Relaxed surfaces of Fe3Si (Fm-3m)

Miller indices refer to the conventional cell with roughly a = 5.6 Å. A slab's termination, or an adsorbate's site, needn't be the most stable one. Unless it was free, the lattice is the bulk crystal's, which may come from another functional.

A (110) slab with N added as an adsorbate (Fe30NSi10, net moment 57.6 μB), relaxed in RPBE with the first 24 atoms held:
41
Lattice="3.9932 5.6473 0 -3.9932 5.6473 0 0 0 22.1264" pbc="T T F"
Fe 0 0 5.782
Si 0 2.824 5.804
Fe -1.997 4.187 5.815
Fe 1.997 4.187 5.815
Fe 0 5.647 5.782
Fe -1.997 7.107 5.815
Fe 1.997 7.107 5.815
Si 0 8.471 5.804
Fe 0 1.399 7.79
Fe -1.997 2.824 7.827
Fe 1.997 2.824 7.827
Fe 0 4.248 7.79
Si -1.997 5.647 7.817
Si 1.997 5.647 7.817
Fe 0 7.046 7.79
Fe 0 9.896 7.79
Fe 0 0 9.813
Si 0 2.824 9.813
Fe -1.997 4.233 9.813
Fe 1.997 4.233 9.813
Fe 0 5.647 9.813
Fe -1.997 7.061 9.813
Fe 1.997 7.061 9.813
Si 0 8.471 9.813
Fe 1.997 2.861 11.799
Si -1.996 5.647 11.767
Si 1.997 5.647 11.79
Fe 1.997 8.433 11.8
Fe 0.02 1.382 11.853
Fe -0.02 4.265 11.853
Fe -0.02 7.029 11.853
Fe 0.02 9.912 11.853
Si 0.001 2.823 13.801
Fe -1.996 4.062 13.829
Fe 1.998 4.279 13.836
Fe 1.998 7.015 13.836
Fe -1.996 7.231 13.827
Si 0.001 8.47 13.802
Fe -3.927 5.646 13.937
Fe -0.065 5.646 13.936
N -1.997 5.647 14.639
